Relaxed structures from a DFT study of S on Ru's site at the coherent twin boundary on (10-12) in Ru (P63/mmc)

They can include metastable forms and reference structures, such as a clean host or a free molecule. Learned potentials proposed many of the starting structures, and made any amorphous part.

A guest at one site (Ru263S), relaxed in r2SCAN:
264
Lattice="8.1128 -6.3332 0 8.1128 6.3332 0 0 0 34.8499" pbc="T T T"
Ru 5.362 -0.393 0.439
Ru 10.864 -0.393 0.439
Ru 2.728 -0.4 0.46
Ru 13.497 -0.4 0.46
Ru 8.113 5.938 0.454
S 8.113 -0.329 0.921
Ru 5.406 -4.149 0.977
Ru 8.113 -4.142 0.97
Ru 10.819 -4.149 0.977
Ru 5.407 2.188 0.971
Ru 8.113 2.176 0.967
Ru 10.818 2.188 0.971
Ru 6.75 -2.157 2.024
Ru 9.476 -2.157 2.024
Ru 4.058 -2.135 2.013
Ru 12.167 -2.135 2.013
Ru 6.766 4.189 2.019
Ru 9.46 4.189 2.019
Ru 1.346 0.453 2.551
Ru 4.055 0.461 2.565
Ru 6.716 0.467 2.599
Ru 9.51 0.467 2.599
Ru 12.171 0.461 2.565
Ru 14.879 0.453 2.551
Ru 8.113 -3.86 3.614
Ru 5.419 -3.847 3.609
Ru 10.806 -3.847 3.609
Ru 5.399 2.491 3.624
Ru 8.113 2.477 3.618
Ru 10.826 2.491 3.624
Ru 2.701 -1.263 4.106
Ru 5.403 -1.267 4.118
Ru 8.113 -1.27 4.118
Ru 10.822 -1.267 4.118
Ru 13.524 -1.263 4.106
Ru 8.113 5.068 4.11
Ru 1.354 0.722 5.188
Ru 4.054 0.725 5.194
Ru 6.758 0.727 5.207
Ru 9.468 0.727 5.207
Ru 12.171 0.725 5.194
Ru 14.872 0.722 5.188
Ru 4.059 -3.03 5.726
Ru 6.761 -3.029 5.724
Ru 9.465 -3.029 5.724
Ru 12.167 -3.03 5.726
Ru 6.757 3.307 5.726
Ru 9.468 3.307 5.726
Ru 2.706 -1.029 6.689
Ru 5.408 -1.034 6.696
Ru 8.113 -1.026 6.692
Ru 10.818 -1.034 6.696
Ru 13.519 -1.029 6.689
Ru 8.113 5.301 6.686
Ru 8.113 -4.635 7.33
Ru 2.703 1.698 7.334
Ru 5.406 1.698 7.335
Ru 8.113 1.698 7.334
Ru 10.82 1.698 7.335
Ru 13.522 1.698 7.334
Ru 4.059 -2.745 8.644
Ru 6.76 -2.746 8.642
Ru 9.466 -2.746 8.642
Ru 12.167 -2.745 8.644
Ru 1.352 -0.157 8.639
Ru 4.055 -0.156 8.642
Ru 6.763 -0.156 8.644
Ru 9.463 -0.156 8.644
Ru 12.171 -0.156 8.642
Ru 14.874 -0.157 8.639
Ru 6.76 3.587 8.642
Ru 9.466 3.587 8.642
Ru 8.113 -4.64 9.949
Ru 8.113 1.699 9.949
Ru 2.704 1.694 9.953
Ru 5.408 1.696 9.951
Ru 10.818 1.696 9.951
Ru 13.522 1.694 9.953
Ru 2.704 -1.034 10.591
Ru 5.409 -1.035 10.592
Ru 8.113 -1.036 10.593
Ru 10.817 -1.035 10.592
Ru 13.522 -1.034 10.591
Ru 8.113 5.299 10.59
Ru 4.056 -3.032 11.561
Ru 6.761 -3.033 11.561
Ru 9.465 -3.033 11.561
Ru 12.17 -3.032 11.561
Ru 6.761 3.301 11.561
Ru 9.465 3.301 11.561
Ru 1.352 0.72 12.091
Ru 4.057 0.719 12.092
Ru 6.761 0.719 12.092
Ru 9.465 0.719 12.092
Ru 12.169 0.719 12.092
Ru 14.874 0.72 12.091
Ru 2.704 -1.27 13.17
Ru 5.409 -1.271 13.17
Ru 8.113 -1.271 13.17
Ru 10.817 -1.271 13.17
Ru 13.521 -1.27 13.17
Ru 8.113 5.062 13.169
Ru 5.408 -3.86 13.664
Ru 8.113 -3.86 13.664
Ru 10.817 -3.86 13.664
Ru 5.408 2.473 13.664
Ru 8.113 2.473 13.664
Ru 10.817 2.473 13.664
Ru 1.352 0.455 14.721
Ru 4.056 0.455 14.721
Ru 6.761 0.455 14.722
Ru 9.465 0.455 14.722
Ru 12.169 0.455 14.721
Ru 14.873 0.455 14.721
Ru 4.056 -2.139 15.262
Ru 6.761 -2.139 15.262
Ru 9.465 -2.139 15.262
Ru 12.169 -2.139 15.262
Ru 6.761 4.195 15.262
Ru 9.465 4.195 15.262
Ru 5.409 -4.147 16.299
Ru 8.113 -4.147 16.299
Ru 10.817 -4.147 16.299
Ru 5.409 2.186 16.299
Ru 8.113 2.186 16.299
Ru 10.817 2.186 16.299
Ru 2.704 -0.398 16.818
Ru 5.408 -0.398 16.818
Ru 8.113 -0.398 16.818
Ru 10.817 -0.398 16.818
Ru 13.521 -0.398 16.818
Ru 8.113 5.935 16.818
Ru 4.057 -2.418 17.884
Ru 6.761 -2.418 17.885
Ru 9.465 -2.418 17.885
Ru 12.169 -2.418 17.884
Ru 6.761 3.915 17.884
Ru 9.465 3.915 17.884
Ru 6.761 -5.002 18.403
Ru 9.465 -5.002 18.403
Ru 4.056 1.331 18.403
Ru 6.761 1.331 18.403
Ru 9.465 1.331 18.403
Ru 12.169 1.331 18.403
Ru 2.704 -0.678 19.44
Ru 5.409 -0.678 19.44
Ru 8.113 -0.678 19.44
Ru 10.817 -0.678 19.44
Ru 13.521 -0.678 19.44
Ru 8.113 5.656 19.44
Ru 5.408 -3.271 19.981
Ru 8.113 -3.271 19.981
Ru 10.817 -3.271 19.981
Ru 5.408 3.062 19.981
Ru 8.113 3.062 19.98
Ru 10.817 3.062 19.981
Ru 1.352 1.044 21.038
Ru 4.057 1.043 21.038
Ru 6.761 1.044 21.038
Ru 9.465 1.044 21.038
Ru 12.169 1.043 21.038
Ru 14.874 1.044 21.038
Ru 4.056 -1.546 21.532
Ru 6.761 -1.545 21.533
Ru 9.465 -1.545 21.533
Ru 12.169 -1.546 21.532
Ru 6.76 4.788 21.532
Ru 9.465 4.788 21.532
Ru 5.408 -3.536 22.611
Ru 8.113 -3.535 22.61
Ru 10.817 -3.536 22.611
Ru 5.408 2.797 22.61
Ru 8.113 2.798 22.61
Ru 10.817 2.797 22.61
Ru 8.113 -6.118 23.144
Ru 2.705 0.216 23.141
Ru 5.409 0.216 23.142
Ru 8.113 0.216 23.142
Ru 10.817 0.216 23.142
Ru 13.521 0.216 23.141
Ru 4.057 -1.782 24.111
Ru 6.761 -1.781 24.111
Ru 9.464 -1.781 24.111
Ru 12.168 -1.782 24.111
Ru 6.761 4.551 24.11
Ru 9.465 4.551 24.11
Ru 6.759 -4.512 24.751
Ru 9.467 -4.512 24.751
Ru 4.056 1.821 24.751
Ru 6.76 1.821 24.751
Ru 9.465 1.821 24.751
Ru 12.17 1.821 24.751
Ru 5.409 -2.659 26.061
Ru 8.113 -2.661 26.06
Ru 10.816 -2.659 26.061
Ru 2.704 -0.068 26.067
Ru 5.409 -0.07 26.059
Ru 8.113 -0.07 26.059
Ru 10.817 -0.07 26.059
Ru 13.522 -0.068 26.067
Ru 5.408 3.674 26.06
Ru 8.113 3.675 26.06
Ru 10.817 3.674 26.06
Ru 8.113 6.263 26.051
Ru 6.762 -4.517 27.366
Ru 9.464 -4.517 27.366
Ru 4.056 1.823 27.371
Ru 6.76 1.82 27.369
Ru 9.466 1.82 27.369
Ru 12.169 1.823 27.371
Ru 4.056 -1.787 28.012
Ru 6.762 -1.784 28.01
Ru 9.464 -1.784 28.01
Ru 12.17 -1.787 28.012
Ru 6.76 4.549 28.008
Ru 9.466 4.549 28.008
Ru 8.113 -6.114 28.99
Ru 2.703 0.211 28.972
Ru 5.406 0.215 28.976
Ru 8.113 0.215 28.974
Ru 10.82 0.215 28.976
Ru 13.523 0.211 28.972
Ru 5.41 -3.532 29.519
Ru 8.113 -3.539 29.508
Ru 10.816 -3.532 29.519
Ru 5.407 2.796 29.514
Ru 8.113 2.798 29.507
Ru 10.818 2.796 29.514
Ru 6.763 -1.55 30.59
Ru 9.462 -1.55 30.59
Ru 4.058 -1.548 30.591
Ru 12.168 -1.548 30.591
Ru 6.762 4.786 30.585
Ru 9.464 4.786 30.585
Ru 1.354 1.041 31.083
Ru 4.054 1.037 31.078
Ru 6.762 1.043 31.07
Ru 9.464 1.043 31.07
Ru 12.172 1.037 31.078
Ru 14.871 1.041 31.083
Ru 5.408 -3.269 32.14
Ru 8.113 -3.264 32.15
Ru 10.818 -3.269 32.14
Ru 8.113 3.062 32.14
Ru 5.424 3.044 32.154
Ru 10.802 3.044 32.154
Ru 2.704 -0.686 32.676
Ru 5.416 -0.679 32.682
Ru 8.113 -0.697 32.669
Ru 10.81 -0.679 32.682
Ru 13.521 -0.686 32.676
Ru 8.113 5.661 32.686
Ru 6.764 -5.007 33.721
Ru 9.461 -5.007 33.721
Ru 4.049 1.33 33.717
Ru 6.74 1.344 33.69
Ru 9.486 1.344 33.69
Ru 12.176 1.33 33.717
Ru 4.054 -2.423 34.237
Ru 6.761 -2.427 34.206
Ru 9.465 -2.427 34.206
Ru 12.172 -2.423 34.237
Ru 6.766 3.92 34.244
Ru 9.46 3.92 34.244

A guest at one site (Ru263S), relaxed in r2SCAN:
264
Lattice="8.1128 -6.3332 0 8.1128 6.3332 0 0 0 34.8499" pbc="T T T"
Ru 2.708 -0.398 0.465
Ru 5.412 -0.399 0.469
Ru 8.117 -0.398 0.47
Ru 10.819 -0.398 0.47
Ru 13.524 -0.399 0.469
Ru 8.115 5.935 0.465
Ru 5.411 -4.146 0.991
Ru 8.117 -4.147 0.987
Ru 10.819 -4.147 0.987
Ru 5.412 2.187 0.991
Ru 8.116 2.182 0.987
Ru 10.82 2.182 0.987
Ru 4.057 -2.14 2.022
Ru 6.767 -2.139 2.027
Ru 9.468 -2.136 2.037
Ru 12.168 -2.139 2.027
Ru 6.766 4.193 2.022
Ru 9.468 4.191 2.024
Ru 1.355 0.456 2.568
Ru 4.058 0.453 2.562
Ru 6.765 0.453 2.569
Ru 9.468 0.454 2.573
Ru 12.171 0.453 2.569
Ru 14.878 0.453 2.562
Ru 5.409 -3.862 3.628
Ru 8.118 -3.859 3.625
Ru 10.818 -3.859 3.625
Ru 5.414 2.471 3.628
Ru 8.115 2.468 3.622
Ru 10.821 2.468 3.622
Ru 2.709 -1.275 4.116
Ru 5.41 -1.272 4.11
Ru 8.118 -1.277 4.14
Ru 10.818 -1.277 4.14
Ru 13.526 -1.272 4.11
Ru 8.114 5.058 4.116
Ru 1.355 0.718 5.19
Ru 4.058 0.721 5.187
Ru 6.765 0.71 5.202
Ru 9.468 0.723 5.213
Ru 12.171 0.71 5.202
Ru 14.878 0.721 5.187
Ru 4.036 -3.056 5.749
Ru 6.779 -3.024 5.727
Ru 9.468 -3.026 5.739
Ru 12.156 -3.024 5.727
Ru 6.787 3.277 5.749
Ru 9.468 3.301 5.727
Ru 5.395 -1.056 6.672
Ru 13.54 -1.056 6.672
Ru 2.705 -1.036 6.695
Ru 8.118 5.297 6.695
Ru 8.125 -1.004 6.765
Ru 10.811 -1.004 6.765
Ru 8.113 -4.658 7.321
Ru 2.71 1.675 7.321
Ru 5.395 1.711 7.33
Ru 8.116 1.675 7.326
Ru 10.82 1.675 7.326
Ru 13.541 1.711 7.33
Ru 4.06 -2.751 8.638
Ru 9.468 -2.792 8.638
Ru 6.763 -2.742 8.638
Ru 12.173 -2.742 8.638
S 9.468 -0.392 8.638
Ru 1.355 -0.165 8.638
Ru 4.078 -0.162 8.638
Ru 14.857 -0.162 8.638
Ru 6.635 -0.146 8.638
Ru 12.301 -0.146 8.638
Ru 6.763 3.582 8.638
Ru 9.468 3.578 8.638
Ru 5.395 1.711 9.945
Ru 8.116 1.675 9.949
Ru 10.82 1.675 9.949
Ru 13.541 1.711 9.945
Ru 8.113 -4.658 9.954
Ru 2.71 1.675 9.954
Ru 8.125 -1.004 10.511
Ru 10.811 -1.004 10.511
Ru 5.395 -1.056 10.604
Ru 13.54 -1.056 10.604
Ru 2.705 -1.036 10.58
Ru 8.118 5.297 10.58
Ru 4.036 -3.056 11.527
Ru 6.779 -3.024 11.548
Ru 9.468 -3.026 11.537
Ru 12.156 -3.024 11.548
Ru 6.787 3.277 11.527
Ru 9.468 3.301 11.549
Ru 1.355 0.718 12.086
Ru 4.058 0.721 12.089
Ru 6.765 0.71 12.073
Ru 9.468 0.723 12.063
Ru 12.171 0.71 12.073
Ru 14.878 0.721 12.089
Ru 8.118 -1.277 13.136
Ru 10.818 -1.277 13.136
Ru 2.709 -1.275 13.159
Ru 5.41 -1.272 13.165
Ru 13.526 -1.272 13.165
Ru 8.114 5.058 13.159
Ru 5.409 -3.862 13.647
Ru 5.414 2.471 13.647
Ru 8.118 -3.859 13.65
Ru 10.818 -3.859 13.65
Ru 8.115 2.468 13.654
Ru 10.821 2.468 13.654
Ru 1.355 0.456 14.708
Ru 4.058 0.453 14.714
Ru 6.765 0.453 14.707
Ru 9.468 0.454 14.702
Ru 12.171 0.453 14.707
Ru 14.878 0.453 14.714
Ru 6.767 -2.139 15.249
Ru 9.468 -2.136 15.239
Ru 12.168 -2.139 15.249
Ru 4.057 -2.14 15.254
Ru 6.766 4.193 15.254
Ru 9.468 4.191 15.252
Ru 5.411 -4.146 16.285
Ru 8.117 -4.147 16.289
Ru 10.819 -4.147 16.289
Ru 5.412 2.187 16.285
Ru 8.116 2.182 16.289
Ru 10.82 2.182 16.289
Ru 2.708 -0.398 16.81
Ru 5.412 -0.399 16.807
Ru 8.117 -0.398 16.806
Ru 10.819 -0.398 16.806
Ru 13.524 -0.399 16.807
Ru 8.115 5.935 16.81
Ru 4.059 -2.42 17.877
Ru 6.764 -2.417 17.873
Ru 9.468 -2.419 17.871
Ru 12.172 -2.417 17.873
Ru 6.764 3.913 17.877
Ru 9.468 3.915 17.877
Ru 6.764 -5.002 18.394
Ru 9.468 -5.004 18.396
Ru 4.059 1.331 18.394
Ru 6.764 1.331 18.394
Ru 9.468 1.331 18.396
Ru 12.172 1.331 18.394
Ru 2.707 -0.678 19.435
Ru 5.412 -0.678 19.433
Ru 8.116 -0.678 19.433
Ru 10.82 -0.678 19.433
Ru 13.524 -0.678 19.433
Ru 8.116 5.655 19.435
Ru 5.411 -3.271 19.975
Ru 8.116 -3.27 19.974
Ru 10.82 -3.27 19.974
Ru 5.412 3.062 19.975
Ru 8.116 3.063 19.974
Ru 10.82 3.063 19.974
Ru 1.355 1.043 21.034
Ru 4.06 1.045 21.032
Ru 6.764 1.044 21.033
Ru 9.468 1.044 21.034
Ru 12.172 1.044 21.033
Ru 14.876 1.045 21.032
Ru 4.059 -1.545 21.529
Ru 6.764 -1.545 21.527
Ru 9.468 -1.545 21.527
Ru 12.172 -1.545 21.527
Ru 6.764 4.788 21.529
Ru 9.468 4.788 21.528
Ru 5.412 -3.534 22.608
Ru 8.116 -3.534 22.607
Ru 10.82 -3.534 22.607
Ru 5.411 2.799 22.608
Ru 8.116 2.799 22.608
Ru 10.82 2.799 22.608
Ru 8.116 -6.116 23.14
Ru 2.707 0.217 23.14
Ru 5.411 0.218 23.139
Ru 8.116 0.217 23.14
Ru 10.82 0.217 23.14
Ru 13.524 0.218 23.139
Ru 4.06 -1.781 24.109
Ru 6.763 -1.781 24.109
Ru 9.468 -1.781 24.108
Ru 12.172 -1.781 24.109
Ru 6.763 4.552 24.109
Ru 9.468 4.551 24.11
Ru 6.764 -4.509 24.752
Ru 9.468 -4.509 24.752
Ru 4.059 1.824 24.752
Ru 6.764 1.823 24.753
Ru 9.468 1.824 24.752
Ru 12.172 1.823 24.753
Ru 5.41 -2.656 26.063
Ru 8.117 -2.655 26.063
Ru 10.819 -2.655 26.063
Ru 2.707 -0.066 26.063
Ru 5.411 -0.066 26.063
Ru 8.116 -0.065 26.063
Ru 10.82 -0.065 26.063
Ru 13.525 -0.066 26.063
Ru 5.413 3.677 26.063
Ru 8.115 3.677 26.063
Ru 10.821 3.677 26.063
Ru 8.116 6.267 26.063
Ru 6.764 -4.509 27.374
Ru 9.468 -4.509 27.373
Ru 4.059 1.824 27.374
Ru 6.764 1.823 27.373
Ru 9.468 1.824 27.373
Ru 12.172 1.823 27.373
Ru 4.06 -1.781 28.017
Ru 6.763 -1.781 28.016
Ru 9.468 -1.781 28.017
Ru 12.172 -1.781 28.016
Ru 6.763 4.552 28.017
Ru 9.468 4.551 28.015
Ru 8.116 -6.116 28.986
Ru 2.707 0.217 28.986
Ru 5.411 0.218 28.987
Ru 8.116 0.217 28.986
Ru 10.82 0.217 28.986
Ru 13.524 0.218 28.987
Ru 5.412 -3.534 29.518
Ru 8.116 -3.534 29.519
Ru 10.82 -3.534 29.519
Ru 5.411 2.799 29.518
Ru 8.116 2.799 29.518
Ru 10.82 2.799 29.518
Ru 4.059 -1.545 30.597
Ru 6.764 -1.545 30.598
Ru 9.468 -1.545 30.599
Ru 12.172 -1.545 30.598
Ru 6.764 4.788 30.597
Ru 9.468 4.788 30.597
Ru 1.355 1.043 31.092
Ru 4.06 1.045 31.093
Ru 6.764 1.044 31.093
Ru 9.468 1.044 31.092
Ru 12.172 1.044 31.093
Ru 14.876 1.045 31.093
Ru 5.411 -3.271 32.151
Ru 8.116 -3.27 32.152
Ru 10.82 -3.27 32.152
Ru 5.412 3.062 32.151
Ru 8.116 3.063 32.151
Ru 10.82 3.063 32.151
Ru 2.707 -0.678 32.69
Ru 5.412 -0.678 32.692
Ru 8.116 -0.678 32.693
Ru 10.82 -0.678 32.693
Ru 13.524 -0.678 32.692
Ru 8.116 5.655 32.69
Ru 6.764 -5.002 33.731
Ru 9.468 -5.004 33.73
Ru 4.059 1.331 33.731
Ru 6.764 1.331 33.731
Ru 9.468 1.331 33.729
Ru 12.172 1.331 33.731
Ru 4.059 -2.42 34.248
Ru 6.764 3.913 34.248
Ru 9.468 3.915 34.248
Ru 6.764 -2.417 34.252
Ru 9.468 -2.419 34.254
Ru 12.172 -2.417 34.252

A guest at one site (Ru263S), relaxed in r2SCAN:
264
Lattice="8.1128 -6.3332 0 8.1128 6.3332 0 0 0 34.8499" pbc="T T T"
Ru 2.705 -0.399 0.448
Ru 5.408 -0.395 0.449
Ru 8.111 -0.396 0.45
Ru 10.82 -0.396 0.45
Ru 13.522 -0.395 0.449
Ru 8.113 5.934 0.448
Ru 5.409 -4.145 0.969
Ru 8.113 -4.147 0.963
Ru 10.818 -4.147 0.963
Ru 5.409 2.188 0.969
Ru 8.114 2.187 0.966
Ru 10.817 2.187 0.966
Ru 4.056 -2.139 2.005
Ru 6.759 -2.135 2.001
Ru 9.465 -2.141 1.998
Ru 12.172 -2.135 2.001
Ru 6.762 4.194 2.005
Ru 9.465 4.198 2.012
Ru 1.353 0.458 2.543
Ru 4.059 0.456 2.547
Ru 6.757 0.46 2.545
Ru 9.465 0.458 2.542
Ru 12.173 0.46 2.545
Ru 14.872 0.456 2.547
Ru 5.409 -3.859 3.605
Ru 8.104 -3.863 3.587
Ru 10.826 -3.863 3.587
Ru 5.409 2.474 3.605
Ru 8.113 2.478 3.605
Ru 10.818 2.478 3.605
Ru 2.708 -1.27 4.098
Ru 5.411 -1.271 4.097
Ru 8.111 -1.267 4.082
Ru 10.819 -1.267 4.082
Ru 13.52 -1.271 4.097
Ru 8.11 5.063 4.098
Ru 1.353 0.729 5.172
Ru 4.063 0.719 5.165
Ru 6.763 0.719 5.184
Ru 9.465 0.726 5.172
Ru 12.168 0.719 5.184
Ru 14.867 0.719 5.165
Ru 9.465 -3.015 5.63
Ru 4.058 -3.037 5.72
Ru 6.775 -3.024 5.71
Ru 12.156 -3.024 5.71
Ru 6.76 3.296 5.72
Ru 9.465 3.303 5.714
Ru 8.102 -0.996 6.649
Ru 10.829 -0.996 6.649
Ru 2.703 -1.043 6.679
Ru 5.41 -1.036 6.68
Ru 13.52 -1.036 6.68
Ru 8.115 5.29 6.679
Ru 8.09 -4.691 7.274
Ru 2.728 1.642 7.274
Ru 5.392 1.696 7.327
Ru 8.127 1.69 7.332
Ru 10.803 1.69 7.332
Ru 13.539 1.696 7.327
S 9.465 -3.322 8.64
Ru 4.091 -2.767 8.64
Ru 6.753 -2.713 8.64
Ru 12.178 -2.713 8.64
Ru 9.465 -0.259 8.64
Ru 1.353 -0.175 8.64
Ru 4.063 -0.176 8.64
Ru 14.868 -0.176 8.64
Ru 6.767 -0.15 8.64
Ru 12.164 -0.15 8.64
Ru 6.727 3.566 8.64
Ru 9.465 3.581 8.64
Ru 8.127 1.69 9.948
Ru 10.803 1.69 9.948
Ru 8.09 -4.691 10.006
Ru 2.728 1.642 10.006
Ru 5.392 1.696 9.953
Ru 13.539 1.696 9.953
Ru 2.703 -1.043 10.601
Ru 5.41 -1.036 10.6
Ru 8.102 -0.996 10.631
Ru 10.829 -0.996 10.631
Ru 13.52 -1.036 10.6
Ru 8.115 5.29 10.601
Ru 4.058 -3.037 11.56
Ru 6.775 -3.024 11.57
Ru 9.465 -3.015 11.65
Ru 12.156 -3.024 11.57
Ru 6.76 3.296 11.56
Ru 9.465 3.303 11.566
Ru 1.353 0.729 12.108
Ru 4.063 0.719 12.115
Ru 6.763 0.719 12.097
Ru 9.465 0.726 12.108
Ru 12.168 0.719 12.097
Ru 14.867 0.719 12.115
Ru 2.708 -1.27 13.182
Ru 5.411 -1.271 13.183
Ru 8.111 -1.267 13.198
Ru 10.819 -1.267 13.198
Ru 13.52 -1.271 13.183
Ru 8.11 5.063 13.182
Ru 5.409 -3.859 13.675
Ru 8.104 -3.863 13.693
Ru 10.826 -3.863 13.693
Ru 5.409 2.474 13.675
Ru 8.113 2.478 13.675
Ru 10.818 2.478 13.675
Ru 1.353 0.458 14.737
Ru 4.059 0.456 14.733
Ru 6.757 0.46 14.735
Ru 9.465 0.458 14.739
Ru 12.173 0.46 14.735
Ru 14.872 0.456 14.733
Ru 4.056 -2.139 15.276
Ru 6.759 -2.135 15.279
Ru 9.465 -2.141 15.282
Ru 12.172 -2.135 15.279
Ru 6.762 4.194 15.276
Ru 9.465 4.198 15.268
Ru 5.409 -4.145 16.311
Ru 8.113 -4.147 16.317
Ru 10.818 -4.147 16.317
Ru 5.409 2.188 16.311
Ru 8.114 2.187 16.314
Ru 10.817 2.187 16.314
Ru 2.705 -0.399 16.832
Ru 5.408 -0.395 16.831
Ru 8.111 -0.396 16.83
Ru 10.82 -0.396 16.83
Ru 13.522 -0.395 16.831
Ru 8.113 5.934 16.832
Ru 4.057 -2.415 17.895
Ru 6.761 -2.416 17.898
Ru 9.465 -2.416 17.898
Ru 12.17 -2.416 17.898
Ru 6.761 3.918 17.895
Ru 9.465 3.916 17.895
Ru 6.761 -5 18.415
Ru 9.465 -5.003 18.417
Ru 4.057 1.333 18.415
Ru 6.761 1.333 18.415
Ru 9.465 1.334 18.414
Ru 12.17 1.333 18.415
Ru 2.705 -0.677 19.452
Ru 5.409 -0.676 19.452
Ru 8.113 -0.676 19.452
Ru 10.817 -0.676 19.452
Ru 13.522 -0.676 19.452
Ru 8.113 5.656 19.452
Ru 5.409 -3.27 19.992
Ru 8.113 -3.27 19.992
Ru 10.817 -3.27 19.992
Ru 5.408 3.063 19.992
Ru 8.113 3.063 19.991
Ru 10.818 3.063 19.991
Ru 1.353 1.045 21.049
Ru 4.057 1.044 21.048
Ru 6.761 1.045 21.047
Ru 9.465 1.045 21.048
Ru 12.17 1.045 21.047
Ru 14.874 1.044 21.048
Ru 4.057 -1.544 21.541
Ru 6.761 -1.545 21.542
Ru 9.465 -1.544 21.542
Ru 12.169 -1.545 21.542
Ru 6.761 4.789 21.541
Ru 9.465 4.789 21.541
Ru 5.409 -3.535 22.62
Ru 8.113 -3.535 22.62
Ru 10.817 -3.535 22.62
Ru 5.409 2.799 22.62
Ru 8.113 2.799 22.619
Ru 10.818 2.799 22.619
Ru 8.113 -6.116 23.15
Ru 2.704 0.217 23.15
Ru 5.409 0.218 23.15
Ru 8.113 0.218 23.15
Ru 10.817 0.218 23.15
Ru 13.522 0.218 23.15
Ru 4.057 -1.78 24.118
Ru 6.761 -1.779 24.118
Ru 9.465 -1.779 24.118
Ru 12.17 -1.779 24.118
Ru 6.761 4.553 24.118
Ru 9.465 4.553 24.118
Ru 6.761 -4.511 24.757
Ru 9.465 -4.51 24.757
Ru 4.057 1.823 24.757
Ru 6.761 1.823 24.757
Ru 9.465 1.823 24.757
Ru 12.17 1.823 24.757
Ru 5.409 -2.659 26.065
Ru 8.113 -2.658 26.065
Ru 10.818 -2.658 26.065
Ru 2.705 -0.07 26.065
Ru 5.409 -0.07 26.065
Ru 8.113 -0.07 26.065
Ru 10.817 -0.07 26.065
Ru 13.522 -0.07 26.065
Ru 5.409 3.674 26.065
Ru 8.113 3.675 26.065
Ru 10.817 3.675 26.065
Ru 8.113 6.263 26.065
Ru 6.761 -4.511 27.373
Ru 9.465 -4.51 27.373
Ru 4.057 1.823 27.373
Ru 6.761 1.823 27.373
Ru 9.465 1.823 27.373
Ru 12.17 1.823 27.373
Ru 4.057 -1.78 28.012
Ru 6.761 -1.779 28.012
Ru 9.465 -1.779 28.012
Ru 12.17 -1.779 28.012
Ru 6.761 4.553 28.012
Ru 9.465 4.553 28.012
Ru 8.113 -6.116 28.98
Ru 2.704 0.217 28.98
Ru 5.409 0.218 28.98
Ru 8.113 0.218 28.98
Ru 10.817 0.218 28.98
Ru 13.522 0.218 28.98
Ru 5.409 -3.535 29.51
Ru 8.113 -3.535 29.51
Ru 10.817 -3.535 29.51
Ru 5.409 2.799 29.51
Ru 8.113 2.799 29.511
Ru 10.818 2.799 29.511
Ru 4.057 -1.544 30.589
Ru 6.761 -1.545 30.588
Ru 9.465 -1.544 30.588
Ru 12.169 -1.545 30.588
Ru 6.761 4.789 30.589
Ru 9.465 4.789 30.589
Ru 1.353 1.045 31.081
Ru 4.057 1.044 31.082
Ru 6.761 1.045 31.083
Ru 9.465 1.045 31.082
Ru 12.17 1.045 31.083
Ru 14.874 1.044 31.082
Ru 5.409 -3.27 32.138
Ru 8.113 -3.27 32.138
Ru 10.817 -3.27 32.138
Ru 5.408 3.063 32.138
Ru 8.113 3.063 32.139
Ru 10.818 3.063 32.139
Ru 2.705 -0.677 32.678
Ru 5.409 -0.676 32.678
Ru 8.113 -0.676 32.678
Ru 10.817 -0.676 32.678
Ru 13.522 -0.676 32.678
Ru 8.113 5.656 32.678
Ru 6.761 -5 33.715
Ru 9.465 -5.003 33.713
Ru 4.057 1.333 33.715
Ru 6.761 1.333 33.715
Ru 9.465 1.334 33.716
Ru 12.17 1.333 33.715
Ru 4.057 -2.415 34.235
Ru 6.761 -2.416 34.232
Ru 9.465 -2.416 34.232
Ru 12.17 -2.416 34.232
Ru 6.761 3.918 34.235
Ru 9.465 3.916 34.235
